Relaxed point defects in MnCo4Ge6 (I-42m)

Each is one defect in a periodic cell, named by the atoms that it adds and removes. Nearby atoms may have rearranged, and its site needn't be the most stable one. Unless it was free, the lattice is the bulk crystal's, which may come from another functional.

Ga in place of one Mn atom (Co24GaGe36Mn5, net moment 25.3 μB), relaxed in r2SCAN:
66
Lattice="-6.0773 0 8.5838 -6.0773 0 -8.5838 3.0386 -9.1159 4.2919" pbc="T T T"
Ge -5.107 -0.974 -6.045
Co -4.987 -4.979 -4.97
Co -7.192 -1.115 -4.922
Ga -3.039 -9.111 -4.292
Ge -3.039 -5.984 -4.292
Ge -6.071 -3.039 -4.268
Mn -3.039 -3.025 -4.292
Ge -3.039 -0.008 -4.292
Co -4.956 -1.118 -3.6
Ge -5.101 -5.148 -2.514
Ge -7.065 -0.994 -2.479
Ge -4.009 -8.141 -1.758
Ge -8.113 -4.037 -1.789
Ge -2.056 -3.992 -1.785
Ge -3.982 -2.078 -1.782
Co -4.17 -4.184 -0.674
Co -8.033 -1.959 -0.655
Co -1.926 -7.996 -0.627
Co -1.845 -1.846 -0.641
Ge -6.077 -9.108 0
Mn -6.077 -6.087 0
Ge -3.048 -6.076 0.017
Mn 0 -6.087 0
Ge -6.077 -3.057 0
Ge 0 -3.116 0
Ge -9.036 0 0.015
Mn -6.077 -0.005 0
Ge -3.119 0 -0.015
Co -10.31 -1.846 0.641
Co -4.162 -8.002 0.695
Co -7.984 -4.184 0.674
Co -1.957 -4.115 0.661
Co -4.122 -1.959 0.655
Ge -2.053 -8.124 1.808
Ge -10.098 -3.992 1.785
Ge -4.041 -4.037 1.789
Ge -8.173 -2.078 1.782
Ge -2.044 -2.033 1.811
Ge -5.137 -7.061 2.522
Ge 0.998 -7.061 2.47
Ge -7.053 -5.148 2.514
Ge -1.01 -5.057 2.497
Ge -5.089 -0.994 2.479
Co -1.084 -7.158 3.622
Co -4.954 -4.951 3.636
Co -7.199 -1.118 3.6
Co -7.273 -7.269 3.665
Ge -3.039 -6.073 4.292
Ge -6.084 -3.039 4.268
Mn -3.039 -3.034 4.292
Co 1.196 -7.269 4.919
Co -1.123 -4.951 4.948
Co -4.962 -1.115 4.922
Co -4.993 -7.158 4.962
Co -7.167 -4.979 4.97
Ge -7.048 -0.974 6.045
Ge -7.075 -7.061 6.113
Ge -0.941 -7.061 6.062
Ge -5.068 -5.057 6.087
Ge -4.024 -8.124 6.776
Ge -4.034 -2.033 6.773
Co -1.915 -8.002 7.889
Co -4.12 -4.115 7.923
Ge -3.029 -6.076 8.567
Co -4.151 -7.996 9.211
Ge -2.068 -8.141 10.342

Ga in place of one Co atom (Co23GaGe36Mn6, net moment 29.6 μB), relaxed in r2SCAN:
66
Lattice="-6.0773 0 8.5838 -6.0773 0 -8.5838 3.0386 -9.1159 4.2919" pbc="T T T"
Ge -5.239 -1.041 -6.156
Co -4.953 -4.963 -4.976
Co -7.27 -1.197 -4.952
Ge -6.041 -3.031 -4.308
Ge -2.911 -0.269 -4.098
Co -5.006 -0.977 -3.697
Ge -5.071 -5.075 -2.527
Ge -7.111 -1.039 -2.509
Ge -4.086 -8.274 -1.858
Ge -2.067 -4.055 -1.792
Ge -8.109 -4.04 -1.793
Ge -4.061 -1.982 -1.824
Co -4.182 -4.055 -0.71
Co -8.046 -1.942 -0.671
Co -1.96 -1.947 -0.674
Ga -1.752 -7.824 -0.499
Ge -6.065 -9.092 0.002
Mn -6.171 -6.023 -0.042
Ge -6.104 -2.996 -0.007
Mn -6.171 -0.081 0.121
Ge -3.336 -5.946 0.179
Co -4.015 -8.046 0.599
Co -8 -4.154 0.646
Co -1.916 -4.201 0.631
Co -10.248 -1.905 0.648
Co -4.184 -1.883 0.645
Ge -10.102 -4.01 1.768
Ge -4.056 -3.952 1.798
Ge -8.149 -2.057 1.783
Ge -2.1 -2.132 1.781
Ge -2.219 -8.298 2.159
Ge -5.032 -7.113 2.473
Ge 0.974 -7.081 2.491
Ge -7.053 -5.068 2.478
Ge -0.982 -5.128 2.484
Ge -5.067 -0.932 2.496
Co -7.136 -7.161 3.581
Co -4.959 -5.006 3.598
Co -7.14 -1.173 3.609
Co -1.067 -7.166 3.682
Ge -6.071 -9.109 4.283
Ge 0.045 -9.115 4.312
Mn -9.051 -9.045 4.303
Ge -9.096 -6.078 4.26
Ge -3.01 -6.051 4.304
Mn -9.083 -3.126 4.265
Ge -6.011 -3.053 4.271
Mn -3.033 -3.059 4.308
Co -4.901 -7.218 4.944
Co 1.152 -7.183 4.949
Co -7.2 -4.925 4.927
Co -1.094 -4.937 4.946
Co -4.953 -1.101 4.945
Ge -6.968 -6.981 5.98
Ge -5.063 -5.067 6.036
Ge -0.955 -7.047 6.086
Ge -6.994 -1.017 6.123
Ge -4.031 -8.151 6.823
Ge -4.043 -2.026 6.786
Co -1.895 -7.968 7.931
Co -4.139 -4.124 7.896
Ge -3.041 -6.069 8.572
Mn -5.897 -5.903 8.629
Ge -6.088 -3.017 8.565
Co -4.148 -8.016 9.24
Ge -2.038 -8.103 10.352

Ga in place of one Ge atom (Co24GaGe35Mn6, net moment 30.3 μB), relaxed in r2SCAN:
66
Lattice="-6.0773 0 8.5838 -6.0773 0 -8.5838 3.0386 -9.1159 4.2919" pbc="T T T"
Ge -5.084 -0.986 -6.083
Co -5.009 -4.958 -4.954
Co -7.187 -1.102 -4.959
Ge -6.093 -3.033 -4.292
Co -4.969 -1.104 -3.631
Ge -5.055 -5.093 -2.525
Ge -7.063 -0.985 -2.5
Ge -4.026 -8.12 -1.805
Ge -8.124 -4.029 -1.782
Ge -2.042 -4.029 -1.805
Ge -4.029 -2.05 -1.794
Co -1.922 -8.002 -0.669
Co -4.144 -4.146 -0.669
Co -7.998 -1.929 -0.659
Co -1.931 -1.932 -0.665
Ge -6.073 -9.105 0.002
Mn -6.073 -6.057 0.003
Ge -3.034 -6.075 -0.011
Ge -6.075 -3.047 0.002
Ge 0.003 -3.036 0.003
Ge -9.096 -0.002 0.006
Ge -3.051 -0.001 -0.003
Co -4.138 -8.006 0.656
Co -8.007 -4.145 0.672
Co -1.929 -4.146 0.656
Co -10.217 -1.933 0.669
Co -4.15 -1.93 0.663
Ge -2.04 -8.118 1.783
Ge -10.11 -4.035 1.806
Ge -4.028 -4.031 1.785
Ge -8.12 -2.051 1.798
Ge -2.05 -2.047 1.788
Ge -5.069 -7.067 2.497
Ge 1.029 -7.058 2.527
Ge -7.097 -5.09 2.529
Ge -0.999 -5.085 2.496
Ge -5.084 -0.983 2.503
Co -7.137 -7.192 3.629
Co -1.111 -7.179 3.62
Co -4.957 -4.972 3.621
Co -7.179 -1.108 3.634
Mn -9.111 -9.098 4.292
Mn -3.032 -9.108 4.292
Ga -9.112 -6.076 4.295
Ge -3.034 -6.077 4.295
Mn -9.114 -3.057 4.292
Ge -6.052 -3.032 4.295
Mn -3.037 -3.04 4.294
Co -4.952 -7.184 4.965
Co 1.075 -7.197 4.957
Co -7.144 -4.951 4.956
Co -1.117 -4.967 4.965
Co -4.961 -1.098 4.963
Ge -7.092 -7.055 6.058
Ge -0.993 -7.062 6.09
Ge -5.077 -5.089 6.09
Ge -7.064 -0.988 6.086
Ge -4.024 -8.123 6.802
Ge -4.022 -2.047 6.8
Co -1.926 -8.002 7.93
Co -4.145 -4.147 7.93
Ge -6.073 -9.114 8.584
Mn -6.074 -6.094 8.585
Ge -3.037 -6.075 8.594
Co -4.142 -8.006 9.255
Ge -2.039 -8.115 10.391

P in place of one Mn atom (Co24Ge36Mn5P, net moment 25.3 μB), relaxed in r2SCAN:
66
Lattice="-6.0773 0 8.5838 -6.0773 0 -8.5838 3.0386 -9.1159 4.2919" pbc="T T T"
Ge -5.282 -0.781 -6.581
Co -5.009 -4.995 -4.966
Co -7.108 -1.051 -5.019
P -3.039 -8.499 -4.292
Ge -3.039 -5.866 -4.292
Ge -6.05 -3.012 -4.35
Mn -3.039 -2.927 -4.292
Ge -3.039 -0.063 -4.292
Co -4.952 -1.134 -3.606
Ge -5.113 -5.092 -2.511
Ge -7.022 -0.983 -2.497
Ge -2.031 -4.086 -1.801
Ge -8.16 -4.018 -1.813
Ge -4.064 -2.078 -1.797
Ge -4.142 -8.032 -1.713
Co -1.983 -8.103 -0.686
Co -4.115 -4.161 -0.661
Co -7.958 -1.95 -0.687
Co -2.061 -2.087 -0.634
Mn -6.077 -6.083 0
Ge -3.013 -6.125 0.025
Mn 0 -6.119 0
Ge -6.077 -3.089 0
Ge 0 -3.071 0
Ge -9.056 -0.052 -0.005
Ge -3.099 -0.052 0.005
Mn -6.077 -0.01 0
Co -10.094 -2.087 0.634
Co -4.191 -8.002 0.697
Co -8.04 -4.161 0.661
Co -1.909 -4.222 0.666
Co -4.196 -1.95 0.687
Ge -2.062 -8.164 1.807
Ge -10.123 -4.086 1.801
Ge -3.995 -4.018 1.813
Ge -8.091 -2.078 1.797
Ge -2.042 -2.071 1.783
Ge 0.978 -7.099 2.46
Ge -5.13 -7.043 2.529
Ge -7.042 -5.092 2.511
Ge -1.011 -5.106 2.509
Ge -5.133 -0.983 2.497
Co -1.087 -7.193 3.632
Co -4.95 -4.938 3.644
Co -7.202 -1.134 3.606
Co -7.28 -7.254 3.704
Ge -3.039 -6.087 4.292
Ge -6.104 -3.012 4.35
Mn -3.039 -3.02 4.292
Ge -3.039 -0.098 4.292
Co 1.203 -7.254 4.879
Co -1.127 -4.938 4.939
Co -4.99 -7.193 4.952
Co -7.146 -4.995 4.966
Co -5.047 -1.051 5.019
Ge -7.055 -7.099 6.124
Ge -0.948 -7.043 6.054
Ge -5.067 -5.106 6.075
Ge -6.872 -0.781 6.581
Ge -4.016 -8.164 6.777
Ge -4.035 -2.071 6.801
Co -1.886 -8.002 7.887
Co -4.168 -4.222 7.918
Ge -3.064 -6.125 8.559
Co -4.095 -8.103 9.27
Ge -1.935 -8.032 10.296

P in place of one Co atom (Co23Ge36Mn6P, net moment 29 μB), relaxed in r2SCAN:
66
Lattice="-6.0773 0 8.5838 -6.0773 0 -8.5838 3.0386 -9.1159 4.2919" pbc="T T T"
Ge -5.172 -0.994 -6.014
Co -4.957 -4.981 -4.97
Co -7.245 -1.178 -4.935
Ge -6.109 -3.082 -4.251
Mn -3.09 -3.035 -4.299
Mn -3.03 -9.085 -4.239
Ge -3.116 -0.078 -4.125
Co -5.011 -1.201 -3.559
Ge -5.049 -5.127 -2.487
Ge -7.113 -1.038 -2.465
Ge -8.071 -4.066 -1.794
Ge -2.071 -4.034 -1.796
Ge -4.083 -8.215 -1.736
Ge -4.058 -2.104 -1.741
P -1.53 -7.622 -1.001
Co -8.091 -1.996 -0.656
Co -4.141 -4.2 -0.635
Co -1.95 -1.952 -0.639
Mn -6.118 -6.112 0.002
Ge -6.085 -3.059 0.022
Ge -0.007 -3.024 0.019
Mn -6.114 -0.094 0.038
Ge -3.014 -0.021 0.035
Ge -3.102 -6.169 0.153
Co -7.993 -4.174 0.645
Co -1.901 -4.236 0.635
Co -4.209 -8.062 0.713
Co -4.175 -1.937 0.677
Co -10.283 -1.848 0.687
Ge -10.091 -3.988 1.786
Ge -4.005 -4.013 1.788
Ge -8.178 -2.061 1.79
Ge -2.078 -2.121 1.802
Ge -2.183 -8.297 1.994
Ge -5.08 -7.06 2.495
Ge 0.98 -7.097 2.506
Ge -0.965 -5.152 2.485
Ge -7.037 -5.043 2.473
Ge -5.114 -0.961 2.498
Co -7.166 -7.145 3.567
Co -4.938 -4.941 3.613
Co -7.248 -1.089 3.621
Co -1.078 -7.221 3.658
Ge -6.048 -2.974 4.232
Ge -6.061 -9.1 4.284
Ge -9.102 -6.051 4.255
Ge -2.983 -6.038 4.26
Mn -3.042 -3.035 4.314
Ge -3.069 -0.045 4.343
Co -4.812 -7.229 4.864
Co -7.238 -4.794 4.853
Co 1.161 -7.206 4.975
Co -1.065 -5.017 4.967
Co -5.031 -1.061 4.968
Ge -6.791 -6.771 5.786
Ge -4.995 -4.971 5.993
Ge -0.965 -7.099 6.094
Ge -7.078 -1.008 6.115
Ge -4.019 -8.145 6.777
Ge -4.092 -1.973 6.807
Co -1.93 -7.996 7.929
Co -4.1 -4.069 7.902
Ge -3.051 -6.073 8.57
Mn -5.882 -5.898 8.606
Co -4.187 -8.016 9.229
Ge -2.085 -8.086 10.365

P in place of one Ge atom (Co24Ge35Mn6P, net moment 30.3 μB), relaxed in r2SCAN:
66
Lattice="-6.0773 0 8.5838 -6.0773 0 -8.5838 3.0386 -9.1159 4.2919" pbc="T T T"
Ge -5.088 -0.993 -6.076
Co -4.849 -4.993 -4.945
Co -7.179 -1.124 -4.945
P -3.039 -6.078 -4.292
Ge -6.033 -3.056 -4.288
Mn -3.039 -3.035 -4.292
Ge -3.039 -0.003 -4.292
Co -4.957 -1.118 -3.622
Ge -5.086 -5.091 -2.482
Ge -7.06 -0.989 -2.501
Ge -4.014 -8.134 -1.765
Ge -8.124 -4.018 -1.802
Ge -2.068 -4.024 -1.767
Ge -4.022 -2.044 -1.776
Co -8.012 -1.914 -0.665
Co -1.921 -1.921 -0.657
Co -1.929 -8.005 -0.647
Co -4.154 -4.15 -0.645
Mn -6.077 -6.089 0
Ge -3.04 -6.077 0.028
Mn 0 -6.066 0
Ge -6.077 -3.02 0
Ge 0 -3.038 0
Mn 0 0 0
Co -8.001 -4.15 0.645
Co -4.162 -8.003 0.678
Co -1.92 -4.152 0.681
Co -10.234 -1.921 0.657
Co -4.142 -1.914 0.665
Ge -2.052 -8.134 1.803
Ge -10.087 -4.024 1.767
Ge -4.03 -4.018 1.802
Ge -2.049 -2.052 1.798
Ge -8.133 -2.044 1.776
Ge -5.126 -7.062 2.513
Ge 0.992 -7.065 2.484
Ge -7.069 -5.091 2.482
Ge -0.95 -5.091 2.515
Ge -5.094 -0.989 2.501
Co -7.304 -7.162 3.638
Co -1.089 -7.192 3.641
Co -4.989 -4.962 3.64
Co -7.198 -1.118 3.622
Ge -6.118 -9.099 4.284
Mn -3.039 -9.112 4.292
Ge 0.041 -9.099 4.3
Ge -3.039 -6.076 4.292
Ge -6.122 -3.056 4.288
Mn -3.039 -3.044 4.292
Ge -3.039 -0.018 4.292
Co -4.988 -7.192 4.943
Co 1.227 -7.162 4.946
Co -7.305 -4.993 4.945
Co -1.088 -4.962 4.944
Co -4.975 -1.124 4.945
Ge -7.069 -7.065 6.1
Ge -0.951 -7.062 6.071
Ge -5.127 -5.091 6.069
Ge -7.067 -0.993 6.076
Ge -4.025 -8.134 6.78
Ge -4.028 -2.052 6.785
Co -1.915 -8.003 7.905
Co -4.157 -4.152 7.903
Ge -3.037 -6.077 8.556
Co -4.149 -8.005 9.231
Ge -2.063 -8.134 10.349

Sb in place of one Mn atom (Co24Ge36Mn5Sb, net moment 24.8 μB), relaxed in r2SCAN:
66
Lattice="-6.0773 0 8.5838 -6.0773 0 -8.5838 3.0386 -9.1159 4.2919" pbc="T T T"
Ge -5.079 -0.997 -6.043
Co -4.98 -4.95 -4.97
Co -7.185 -1.104 -4.937
Ge -3.039 -5.948 -4.292
Ge -6.083 -3.03 -4.279
Mn -3.039 -3.011 -4.292
Co -4.95 -1.123 -3.604
Ge -5.101 -5.105 -2.508
Ge -7.05 -0.981 -2.48
Ge -4.036 -8.114 -1.756
Ge -8.115 -4.037 -1.799
Ge -2.063 -4.017 -1.781
Ge -4.013 -2.076 -1.778
Co -4.163 -4.177 -0.664
Co -8.01 -1.96 -0.667
Co -1.932 -8.005 -0.644
Co -1.907 -1.908 -0.646
Ge 0 -9.113 0
Mn -6.077 -6.086 0
Ge -3.047 -6.085 0.019
Mn 0 -6.114 0
Ge 0 -3.166 0
Ge -6.077 -3.061 0
Ge -8.992 -0.001 0.008
Mn -6.077 -0.001 0
Ge -3.163 -0.001 -0.008
Sb 0 -0.002 0
Co -10.248 -1.908 0.646
Co -4.167 -7.998 0.689
Co -7.991 -4.177 0.664
Co -1.957 -4.143 0.669
Co -4.144 -1.96 0.667
Ge -2.068 -8.141 1.808
Ge -10.092 -4.017 1.781
Ge -4.04 -4.037 1.799
Ge -8.142 -2.076 1.778
Ge -2.058 -2.05 1.812
Ge -5.104 -7.056 2.517
Ge 0.983 -7.049 2.478
Ge -7.053 -5.105 2.508
Ge -0.999 -5.072 2.496
Ge -5.104 -0.981 2.48
Co -1.11 -7.165 3.617
Co -4.966 -4.958 3.639
Co -7.205 -1.123 3.604
Co -7.203 -7.197 3.652
Ge -3.039 -6.063 4.292
Ge -6.071 -3.03 4.279
Mn -3.039 -3.024 4.292
Ge -3.039 -0.001 4.292
Co 1.126 -7.197 4.932
Co -1.111 -4.958 4.944
Co -4.969 -1.104 4.937
Co -4.967 -7.165 4.967
Co -7.174 -4.95 4.97
Ge -7.076 -0.997 6.043
Ge -0.974 -7.056 6.067
Ge -7.06 -7.049 6.105
Ge -5.078 -5.072 6.088
Ge -4.01 -8.141 6.776
Ge -4.02 -2.05 6.772
Co -1.91 -7.998 7.895
Co -4.12 -4.143 7.915
Ge -3.03 -6.085 8.564
Co -4.145 -8.005 9.227
Ge -2.041 -8.114 10.34

Sb in place of one Co atom (Co23Ge36Mn6Sb, net moment 29.3 μB), relaxed in r2SCAN:
66
Lattice="-6.0773 0 8.5838 -6.0773 0 -8.5838 3.0386 -9.1159 4.2919" pbc="T T T"
Ge -5.109 -0.863 -6.121
Co -7.25 -1.162 -5.062
Co -4.944 -4.949 -4.935
Ge -6.17 -3.07 -4.325
Ge -3.076 -0.444 -4.285
Mn -2.925 -3.223 -4.029
Co -5.122 -1.089 -3.664
Ge -7.186 -1.068 -2.566
Ge -5.048 -5.045 -2.52
Ge -4.051 -8.132 -1.797
Ge -1.934 -4.191 -1.787
Ge -7.997 -4.095 -1.824
Ge -4.152 -1.968 -1.814
Co -4.072 -4.055 -0.732
Co -8.057 -1.996 -0.709
Co -2.003 -2.043 -0.736
Sb -0.657 -6.738 -0.09
Ge -9.109 -0.017 -0.1
Mn -6.319 -6.215 -0.022
Ge -3.473 -6.085 0.032
Ge -6.082 -3.083 -0.013
Mn -6.124 -0.03 -0.036
Ge -3.022 -0.048 0.019
Mn -0.049 -0.033 0.002
Co -4.214 -8.105 0.64
Co -1.831 -4.36 0.591
Co -10.233 -1.889 0.643
Co -4.198 -1.922 0.613
Co -7.979 -4.17 0.652
Ge -3.954 -4.015 1.746
Ge -2.071 -2.183 1.706
Ge -8.041 -1.988 1.716
Ge -2.105 -8.126 1.757
Ge -9.804 -3.655 2.204
Ge -5.172 -7.085 2.45
Ge -7.02 -5.161 2.451
Ge -5.074 -1.015 2.451
Ge 0.9 -7.128 2.602
Ge -1.043 -5.184 2.595
Co -7.303 -7.278 3.516
Co -4.922 -4.971 3.561
Co -7.12 -1.085 3.574
Co -1.216 -7.303 3.686
Ge -9.14 -6.118 4.238
Ge -6.094 -3.102 4.22
Ge -3.114 -0.068 4.24
Ge -3.09 -6.147 4.278
Mn -3.081 -3.114 4.304
Co -5.131 -7.139 4.931
Co -7.11 -5.133 4.934
Co -5.006 -1.169 4.893
Co 1.024 -7.165 4.988
Co -1.06 -5.075 4.958
Ge -7.315 -7.352 5.958
Ge -7.118 -1.013 6.031
Ge -1.09 -7.175 6.08
Ge -5.033 -5.05 6.05
Ge -4.057 -1.978 6.722
Ge -4.179 -8.083 6.757
Co -3.979 -3.995 7.736
Co -2.104 -8.075 7.899
Ge -3.04 -6.053 8.535
Ge -6.047 -2.958 8.531
Co -4.4 -7.957 9.186
Mn -5.132 -5.099 9.529
Ge -2.235 -8.194 10.303

Sb in place of one Ge atom (Co24Ge35Mn6Sb, net moment 30.2 μB), relaxed in r2SCAN:
66
Lattice="-6.0773 0 8.5838 -6.0773 0 -8.5838 3.0386 -9.1159 4.2919" pbc="T T T"
Ge -5.095 -1.004 -6.09
Co -4.989 -4.992 -4.957
Co -7.19 -1.12 -4.955
Ge -3.036 -6.066 -4.274
Ge -6.077 -3.049 -4.288
Co -4.925 -1.173 -3.658
Ge -5.106 -5.1 -2.5
Ge -7.104 -1.026 -2.543
Ge -4.016 -8.15 -1.793
Ge -8.146 -4.019 -1.777
Ge -2.045 -4.017 -1.793
Ge -3.999 -2.083 -1.802
Co -1.918 -8.007 -0.686
Co -4.16 -4.149 -0.669
Co -8.01 -1.923 -0.665
Co -1.922 -1.916 -0.664
Ge -3.062 -6.068 -0.064
Mn -6.094 -6.058 0.008
Ge -6.082 -3.041 -0.004
Ge -0.005 -3.036 -0.003
Mn -12.143 -0.003 -0.004
Mn -6.164 -0.086 0.089
Co -4.209 -7.971 0.638
Co -1.935 -4.151 0.655
Co -8.013 -4.148 0.667
Co -10.227 -1.934 0.662
Co -4.148 -1.924 0.657
Sb -2.053 -8.135 1.842
Ge -10.119 -4.037 1.789
Ge -4.028 -4.03 1.784
Ge -8.127 -2.051 1.783
Ge -2.049 -2.056 1.788
Ge 1.042 -7.072 2.51
Ge -5.125 -7.042 2.494
Ge -7.075 -5.079 2.511
Ge -0.993 -5.041 2.508
Ge -5.068 -0.983 2.503
Co -7.198 -7.188 3.634
Co -4.959 -4.959 3.629
Co -7.167 -1.111 3.609
Co -1.029 -7.108 3.699
Ge -9.096 -0.032 4.223
Ge -6.088 -9.114 4.287
Ge 0.019 -9.111 4.331
Ge -3.034 -6.056 4.331
Mn -9.105 -3.059 4.274
Ge -6.069 -3.036 4.287
Mn -3.049 -3.034 4.293
Ge -3.048 -0.013 4.285
Co -4.955 -7.191 4.945
Co 1.153 -7.206 4.965
Co -7.189 -4.956 4.951
Co -1.132 -4.93 4.972
Co -4.971 -1.108 4.959
Ge -7.05 -7.06 6.073
Ge -0.952 -7.036 6.112
Ge -5.097 -5.085 6.078
Ge -7.072 -0.981 6.076
Ge -4.01 -8.109 6.791
Ge -4.042 -2.051 6.8
Co -1.924 -7.999 7.923
Co -4.162 -4.156 7.924
Mn -6.061 -6.065 8.577
Ge -3.039 -6.077 8.588
Co -4.15 -8.01 9.237
Ge -2.049 -8.126 10.373

As in place of one Mn atom (AsCo24Ge36Mn5, net moment 24.9 μB), relaxed in r2SCAN:
66
Lattice="-6.0773 0 8.5838 -6.0773 0 -8.5838 3.0386 -9.1159 4.2919" pbc="T T T"
Ge -5.149 -0.93 -6.251
Co -5.005 -4.981 -4.964
Co -7.164 -1.094 -4.983
As -3.039 -8.651 -4.292
Ge -3.039 -5.893 -4.292
Ge -6.076 -3.028 -4.316
Mn -3.039 -2.963 -4.292
Ge -3.039 -0.026 -4.292
Co -4.96 -1.125 -3.638
Ge -5.11 -5.1 -2.504
Ge -7.036 -0.981 -2.493
Ge -4.065 -8.105 -1.755
Ge -2.033 -4.079 -1.793
Ge -8.154 -4.02 -1.801
Ge -4.071 -2.069 -1.804
Co -1.946 -8.039 -0.661
Co -4.128 -4.154 -0.67
Co -2.033 -2.037 -0.668
Co -7.969 -1.943 -0.672
Mn -6.077 -6.086 0
Ge -3.037 -6.102 0.017
Mn 0 -6.093 0
Ge -6.077 -3.08 0
Ge 0 -3.041 0
Ge -9.049 -0.03 0.007
Mn -6.077 -0.005 0
Ge -3.106 -0.03 -0.007
Co -4.172 -8.005 0.687
Co -8.027 -4.154 0.67
Co -1.914 -4.194 0.657
Co -10.122 -2.037 0.668
Co -4.185 -1.943 0.672
Ge -2.062 -8.153 1.807
Ge -10.121 -4.079 1.793
Ge -4 -4.02 1.801
Ge -8.084 -2.069 1.804
Ge -2.05 -2.061 1.774
Ge -5.117 -7.054 2.519
Ge 0.986 -7.088 2.481
Ge -7.045 -5.1 2.504
Ge -1.008 -5.095 2.501
Ge -5.119 -0.981 2.493
Co -1.096 -7.18 3.626
Co -4.95 -4.947 3.634
Co -7.194 -1.125 3.638
Co -7.235 -7.219 3.671
Ge -3.039 -6.081 4.292
Ge -6.078 -3.028 4.316
Mn -3.039 -3.007 4.292
Ge -3.039 -0.04 4.292
Co 1.158 -7.219 4.913
Co -1.127 -4.947 4.949
Co -4.981 -7.18 4.957
Co -7.149 -4.981 4.964
Co -4.991 -1.094 4.983
Ge -7.063 -7.088 6.103
Ge -0.961 -7.054 6.065
Ge -5.069 -5.095 6.083
Ge -7.006 -0.93 6.251
Ge -4.015 -8.153 6.777
Ge -4.028 -2.061 6.81
Co -1.905 -8.005 7.897
Co -4.163 -4.194 7.927
Ge -3.04 -6.102 8.566
Co -4.131 -8.039 9.245
Ge -2.012 -8.105 10.339

As in place of one Co atom (AsCo23Ge36Mn6, net moment 30.6 μB), relaxed in r2SCAN:
66
Lattice="-6.0773 0 8.5838 -6.0773 0 -8.5838 3.0386 -9.1159 4.2919" pbc="T T T"
Ge -5.073 -0.754 -6.123
Co -7.23 -1.155 -5.053
Co -4.91 -4.935 -5.016
Ge -6.089 -3.048 -4.364
Ge -3.07 -0.251 -4.266
Co -5.087 -1.048 -3.667
Ge -5.013 -4.995 -2.551
Ge -7.167 -1.076 -2.559
Ge -4.112 -8.156 -1.802
Ge -7.989 -4.111 -1.805
Ge -1.952 -4.127 -1.829
Ge -4.129 -1.955 -1.832
Co -4.051 -4.017 -0.738
Co -8.06 -2.014 -0.699
Co -2.009 -2.046 -0.711
As -1.066 -6.59 -0.147
Ge -9.047 -0.001 -0.085
Mn -6.317 -6.296 0.033
Ge -3.526 -6.08 -0.014
Ge -6.06 -3.054 -0.013
Mn -6.1 -0.001 -0.006
Ge -3.02 -0.037 0.02
Co -1.816 -4.343 0.587
Co -7.903 -4.209 0.641
Co -4.199 -1.902 0.631
Co -10.248 -1.819 0.63
Co -4.226 -8.107 0.663
Ge -2.071 -8.069 1.706
Ge -2.08 -2.17 1.728
Ge -8.103 -2.053 1.744
Ge -3.941 -4.014 1.759
Ge -9.92 -3.811 1.889
Ge -5.127 -7.089 2.494
Ge -6.971 -5.16 2.471
Ge -5.128 -1.019 2.465
Ge 0.901 -7.167 2.579
Ge -1.042 -5.166 2.597
Co -7.258 -7.267 3.556
Co -4.891 -4.974 3.598
Co -7.174 -1.163 3.611
Co -1.205 -7.293 3.667
Ge -9.115 -6.101 4.236
Mn 2.985 -9.095 4.295
Ge -3.062 -6.137 4.312
Mn -9.033 -3.143 4.349
Ge -6.073 -3.121 4.253
Mn -3.03 -3.105 4.312
Ge -3.105 -0.106 4.252
Co -5.012 -1.182 4.916
Co -5.096 -7.129 4.989
Co 1.037 -7.133 4.971
Co -7.09 -5.129 4.961
Co -1.023 -5.055 4.957
Ge -7.235 -7.341 6.046
Ge -7.116 -1.059 6.048
Ge -1.063 -7.167 6.077
Ge -5.035 -5.064 6.134
Ge -4.181 -8.114 6.82
Ge -4.07 -1.99 6.758
Co -2.046 -8.08 7.907
Co -3.975 -4.005 7.872
Ge -3.009 -6.089 8.57
Ge -6.05 -2.943 8.592
Co -4.272 -8.013 9.238
Mn -5.344 -5.399 9.311
Ge -2.16 -8.21 10.341

As in place of one Ge atom (AsCo24Ge35Mn6, net moment 30.3 μB), relaxed in r2SCAN:
66
Lattice="-6.0773 0 8.5838 -6.0773 0 -8.5838 3.0386 -9.1159 4.2919" pbc="T T T"
Ge -5.086 -0.991 -6.075
Co -4.942 -4.942 -4.953
Co -7.181 -1.097 -4.952
Ge -3.045 -6.075 -4.29
Ge -6.073 -3.037 -4.298
Co -4.939 -1.125 -3.615
Ge -5.08 -5.074 -2.502
Ge -7.092 -1.015 -2.529
Ge -4.053 -8.108 -1.78
Ge -8.107 -4.048 -1.788
Ge -2.03 -4.031 -1.782
Ge -3.992 -2.076 -1.793
Co -4.144 -4.147 -0.662
Co -8.003 -1.934 -0.668
Co -1.904 -1.925 -0.66
Co -1.945 -8.012 -0.638
Ge -6.081 -9.1 0.002
Mn -6.09 -6.069 -0.012
Ge -3.047 -6.061 -0.012
Ge -6.067 -3.036 -0.001
Mn -6.111 -0.027 0.013
Ge -3.023 -0.003 -0.001
Mn -0.009 0 0.009
Co -4.174 -7.97 0.682
Co -7.982 -4.16 0.662
Co -1.914 -4.152 0.667
Co -10.222 -1.916 0.668
Co -4.137 -1.925 0.655
As -2.12 -8.19 1.775
Ge -10.079 -4.014 1.791
Ge -4.01 -4.014 1.795
Ge -8.113 -2.05 1.782
Ge -2.037 -2.045 1.789
Ge -5.139 -7.031 2.507
Ge 0.973 -7.042 2.503
Ge -7.056 -5.097 2.512
Ge -0.967 -5.094 2.505
Ge -5.071 -0.996 2.496
Co -7.222 -7.207 3.641
Co -1.161 -7.235 3.584
Co -4.95 -4.939 3.636
Co -7.166 -1.097 3.616
Ge -6.074 -9.114 4.29
Ge -3.045 -6.068 4.291
Mn -9.09 -3.043 4.291
Ge -6.081 -3.035 4.293
Mn -3.024 -3.037 4.297
Ge -9.104 -0.015 4.273
Co -1.091 -4.997 4.949
Co -4.989 -7.169 4.955
Co 1.075 -7.169 4.957
Co -7.175 -4.979 4.962
Co -4.952 -1.119 4.953
Ge -7.085 -7.077 6.091
Ge -1.023 -7.093 6.065
Ge -5.076 -5.072 6.085
Ge -7.054 -0.976 6.08
Ge -4.046 -8.108 6.792
Ge -4.023 -2.053 6.794
Co -1.951 -8.018 7.915
Co -4.13 -4.142 7.923
Mn -6.07 -6.066 8.582
Ge -3.035 -6.078 8.591
Ge -6.062 -3.041 8.59
Co -4.172 -7.99 9.246
Ge -2.074 -8.142 10.378
